Relaxed structures from a DFT study of a vacancy of Ga next to interstitial F in GaN (P63mc)

They can include metastable forms, forms that only their symmetry keeps from distorting, and reference structures, such as a clean host or a free molecule. Many lattices were held, and may come from another functional. Learned potentials proposed many of the starting structures, and made any amorphous part.

A supercell with the defect (1 F, 77 Ga and 78 N atoms, charge -1, net moment 1 μB), relaxed in HSE06:
156
Lattice="11.1438 -2.7574 5.1846 -1.592 -8.2721 10.3692 6.3679 -5.5148 -10.3692" pbc="T T T"
N 7.959 -6.429 -8.41
Ga 6.369 -7.352 -7.78
N 6.371 -7.356 -5.828
N 9.557 -7.357 -5.819
N 12.734 -7.318 -5.793
N 4.784 -4.588 -5.821
Ga 6.368 -9.193 -5.181
Ga 4.782 -6.432 -5.199
Ga 7.966 -6.444 -5.204
Ga 11.149 -6.427 -5.184
N 12.735 -9.195 -3.254
N 7.968 -6.455 -3.253
N 3.179 -3.667 -3.252
N 6.368 -9.192 -3.226
N 9.549 -9.199 -3.22
N 15.924 -9.186 -3.22
N 4.784 -6.437 -3.248
N 11.141 -6.43 -3.224
N 6.381 -3.675 -3.225
Ga 7.982 -4.605 -2.693
Ga 4.772 -10.11 -2.593
Ga 7.959 -10.115 -2.587
Ga 11.155 -10.121 -2.604
Ga 14.32 -10.109 -2.607
Ga 6.37 -7.351 -2.602
Ga 9.561 -7.366 -2.598
Ga 12.737 -7.365 -2.612
Ga 15.922 -7.349 -2.591
Ga 4.783 -4.585 -2.643
N 4.491 -4.74 -0.745
N 8.156 -4.741 -0.734
N 6.358 -12.857 -0.636
N 4.774 -10.108 -0.636
N 7.953 -10.097 -0.633
N 11.159 -10.119 -0.643
N 14.338 -10.098 -0.646
N 3.181 -7.363 -0.636
N 9.586 -7.388 -0.644
N 12.742 -7.357 -0.649
N 6.375 -7.348 -0.642
N 11.154 -4.6 -0.64
N 3.173 -1.82 -0.638
F 6.895 -4.209 -0.274
Ga 11.149 -11.967 -0.011
Ga 4.768 -11.948 0
Ga 7.95 -11.937 0.005
Ga 14.333 -11.935 0.002
Ga 6.363 -9.193 0.002
Ga 9.573 -9.22 -0.003
Ga 12.743 -9.194 -0.006
Ga 4.785 -6.467 0.032
Ga 7.998 -6.536 0.026
Ga 11.159 -6.44 -0.001
Ga 14.325 -6.429 -0.016
Ga 3.144 -3.625 0.034
Ga 1.592 -0.906 0.003
N 9.542 -14.691 1.961
N 4.777 -11.943 1.955
N 7.954 -11.938 1.961
N 11.147 -11.944 1.953
N 14.333 -11.94 1.959
N 3.184 -9.189 1.954
N 6.368 -9.182 1.954
N 9.559 -9.191 1.952
N 12.743 -9.186 1.954
N 1.592 -6.431 1.956
N 4.772 -6.438 1.964
N 7.967 -6.44 1.954
N 11.146 -6.432 1.954
N 3.168 -3.671 1.967
N 9.549 -3.677 1.958
N 6.349 -3.675 2.227
Ga 6.368 -12.863 2.592
Ga 9.554 -12.868 2.583
Ga 12.736 -12.872 2.586
Ga 4.777 -10.105 2.591
Ga 7.962 -10.102 2.588
Ga 11.151 -10.112 2.59
Ga 14.335 -10.105 2.593
Ga 9.556 -7.352 2.599
Ga 3.183 -7.35 2.598
Ga 6.367 -7.341 2.603
Ga 12.742 -7.347 2.593
Ga 1.589 -4.593 2.6
Ga 4.79 -4.578 2.603
Ga 7.92 -4.576 2.595
Ga 11.138 -4.593 2.598
Ga 6.361 -1.862 2.573
Ga 3.196 -1.832 2.595
N 9.555 -12.859 4.542
N 12.738 -12.863 4.547
N 1.591 -10.108 4.537
N 4.779 -10.106 4.542
N 7.964 -10.101 4.537
N 11.148 -10.107 4.546
N 3.178 -7.357 4.546
N 9.549 -7.357 4.549
N 6.366 -7.349 4.55
N 12.716 -7.346 4.548
N 14.325 -15.624 4.553
N 6.371 -12.866 4.55
N 1.584 -4.597 4.553
N 4.739 -4.621 4.587
N 7.988 -4.615 4.578
N 11.145 -4.59 4.552
Ga 6.363 -3.676 5.112
Ga 12.729 -14.703 5.187
Ga 14.322 -11.954 5.185
Ga 4.78 -11.937 5.183
Ga 7.973 -11.938 5.163
Ga 11.147 -11.947 5.179
Ga 3.182 -9.191 5.185
Ga 6.372 -9.186 5.185
Ga 9.555 -9.191 5.187
Ga 12.739 -9.185 5.185
Ga 1.592 -6.435 5.191
Ga 4.768 -6.441 5.204
Ga 7.958 -6.434 5.199
Ga 11.13 -6.428 5.188
Ga 3.181 -3.684 5.195
Ga 9.55 -3.677 5.193
N 12.741 -14.703 7.146
N 7.98 -11.942 7.116
N 11.148 -11.945 7.135
N 3.169 -9.193 7.118
N 6.381 -9.195 7.119
N 9.556 -9.192 7.141
N 1.589 -6.436 7.142
N 11.138 -6.434 7.141
N 4.775 -6.453 7.155
N 7.959 -6.441 7.15
Ga 9.561 -12.867 7.773
Ga 12.737 -12.867 7.773
Ga 1.596 -10.105 7.778
Ga 4.775 -10.089 7.829
Ga 7.954 -10.107 7.776
Ga 11.145 -10.109 7.779
Ga -0.004 -7.351 7.778
Ga 3.182 -7.368 7.798
Ga 6.368 -7.371 7.799
Ga 9.548 -7.353 7.782
N 7.959 -10.108 9.73
N 11.141 -10.109 9.734
N 4.763 -9.899 9.665
N 9.556 -7.35 9.736
N 3.152 -7.313 9.742
N 6.399 -7.326 9.744
Ga 8.01 -11.914 10.396
Ga 11.153 -11.947 10.372
Ga 3.212 -9.194 10.367
Ga 6.324 -9.206 10.368
Ga 9.545 -9.186 10.372
N 11.138 -11.947 12.325
N 6.37 -9.182 12.331
N 9.547 -9.191 12.327
Ga 7.942 -10.107 12.964

A supercell with the defect (1 F, 77 Ga and 78 N atoms, charge -1, net moment 3 μB), relaxed in HSE06:
156
Lattice="11.1438 -2.7574 5.1846 -1.592 -8.2721 10.3692 6.3679 -5.5148 -10.3692" pbc="T T T"
N 7.961 -6.432 -8.424
Ga 6.371 -7.358 -7.789
N 9.572 -7.365 -5.861
N 4.782 -4.581 -5.858
N 12.738 -7.353 -5.828
N 6.37 -7.349 -5.832
Ga 4.769 -6.438 -5.268
Ga 7.969 -6.435 -5.266
Ga 11.144 -6.439 -5.183
Ga 6.369 -9.184 -5.117
N 4.391 -6.275 -3.41
N 8.347 -6.274 -3.408
N 6.367 -9.283 -3.252
N 6.373 -3.632 -3.259
N 9.566 -9.21 -3.234
N 12.737 -9.191 -3.237
N 15.921 -9.193 -3.237
N 11.191 -6.438 -3.228
N 3.194 -3.659 -3.219
Ga 4.814 -10.082 -2.611
Ga 7.92 -10.083 -2.61
Ga 11.147 -10.123 -2.597
Ga 14.322 -10.12 -2.619
Ga 9.619 -7.402 -2.578
Ga 12.765 -7.356 -2.588
Ga 15.928 -7.346 -2.614
Ga 4.845 -4.617 -2.564
Ga 7.899 -4.616 -2.561
F 6.369 -6.074 -2.173
N 14.31 -10.125 -0.68
N 6.368 -12.865 -0.645
N 4.762 -10.122 -0.642
N 7.97 -10.126 -0.64
N 11.14 -10.112 -0.641
N 3.181 -7.355 -0.64
N 9.558 -7.356 -0.636
N 12.749 -7.356 -0.633
N 4.756 -4.571 -0.611
N 7.986 -4.57 -0.607
N 11.151 -4.595 -0.636
N 3.182 -1.828 -0.639
N 6.37 -7.385 -0.232
Ga 4.77 -11.953 -0.019
Ga 7.97 -11.958 -0.014
Ga 11.146 -11.951 -0.001
Ga 14.332 -11.951 -0.007
Ga 6.368 -9.271 0
Ga 3.187 -9.195 0.002
Ga 9.545 -9.198 0.002
Ga 12.737 -9.199 -0.003
Ga 4.748 -6.402 0.01
Ga 7.992 -6.401 0.012
Ga 11.158 -6.432 0.001
Ga 14.344 -6.435 0.018
Ga 3.172 -3.665 -0.003
Ga 6.371 -3.679 0.008
Ga 1.591 -0.913 -0.01
N 9.557 -14.707 1.943
N 7.967 -11.952 1.943
N 14.311 -11.97 1.948
N 4.778 -11.945 1.933
N 3.177 -3.677 1.947
N 11.137 -11.955 1.956
N 3.179 -9.188 1.955
N 6.365 -9.214 1.972
N 9.537 -9.192 1.956
N 12.691 -9.198 1.952
N 1.587 -6.433 1.951
N 4.755 -6.425 1.979
N 7.979 -6.426 1.981
N 11.15 -6.436 1.954
N 6.366 -3.68 1.963
N 9.555 -3.679 1.962
Ga 6.369 -12.858 2.569
Ga 9.547 -12.874 2.594
Ga 12.731 -12.881 2.589
Ga 14.262 -10.161 2.604
Ga 4.767 -10.112 2.593
Ga 7.956 -10.12 2.6
Ga 11.119 -10.117 2.593
Ga 3.174 -7.351 2.602
Ga 6.366 -7.355 2.571
Ga 9.561 -7.355 2.597
Ga 12.754 -7.353 2.583
Ga 1.589 -4.594 2.597
Ga 4.767 -4.591 2.598
Ga 7.964 -4.592 2.598
Ga 11.15 -4.594 2.587
Ga 3.191 -1.843 2.569
Ga 6.365 -1.842 2.59
N 14.321 -15.631 4.544
N 6.367 -12.852 4.51
N 9.546 -12.871 4.55
N 12.732 -12.866 4.545
N 1.594 -10.111 4.547
N 4.773 -10.102 4.541
N 11.139 -10.115 4.548
N 6.368 -7.355 4.534
N 9.556 -7.359 4.548
N 12.733 -7.355 4.541
N 1.596 -4.589 4.536
N 4.778 -4.595 4.549
N 11.145 -4.598 4.543
N 7.962 -10.115 4.552
N 3.179 -7.351 4.552
N 7.959 -4.595 4.551
Ga 12.735 -14.705 5.178
Ga 7.949 -11.954 5.204
Ga 11.138 -11.952 5.189
Ga 4.778 -11.943 5.171
Ga 3.183 -9.187 5.187
Ga 6.368 -9.19 5.179
Ga 9.55 -9.195 5.191
Ga 12.728 -9.19 5.184
Ga 1.59 -6.418 5.197
Ga 4.778 -6.436 5.177
Ga 7.959 -6.44 5.171
Ga 11.145 -6.436 5.179
Ga 3.18 -3.677 5.181
Ga 6.366 -3.675 5.181
Ga 9.552 -3.68 5.179
N 12.747 -14.701 7.129
N 11.142 -11.948 7.142
N 3.188 -9.186 7.138
N 6.376 -9.182 7.134
N 9.556 -9.185 7.14
N 1.61 -6.447 7.143
N 4.787 -6.44 7.132
N 7.964 -6.44 7.122
N 11.146 -6.433 7.129
N 7.958 -11.931 7.152
Ga 9.539 -12.866 7.775
Ga 12.732 -12.867 7.779
Ga 1.594 -10.106 7.772
Ga 4.781 -10.098 7.766
Ga 7.964 -10.108 7.778
Ga 11.141 -10.108 7.782
Ga 3.188 -7.351 7.77
Ga 6.375 -7.353 7.773
Ga 0.001 -7.337 7.763
Ga 9.556 -7.349 7.778
N 4.781 -10.113 9.726
N 7.968 -10.097 9.733
N 11.145 -10.104 9.733
N 3.193 -7.359 9.726
N 6.366 -7.354 9.728
N 9.551 -7.342 9.718
Ga 7.977 -11.931 10.376
Ga 11.149 -11.943 10.37
Ga 3.191 -9.193 10.359
Ga 6.371 -9.192 10.365
Ga 9.558 -9.171 10.379
N 11.145 -11.942 12.323
N 6.362 -9.2 12.321
N 9.535 -9.205 12.327
Ga 7.961 -10.112 12.957
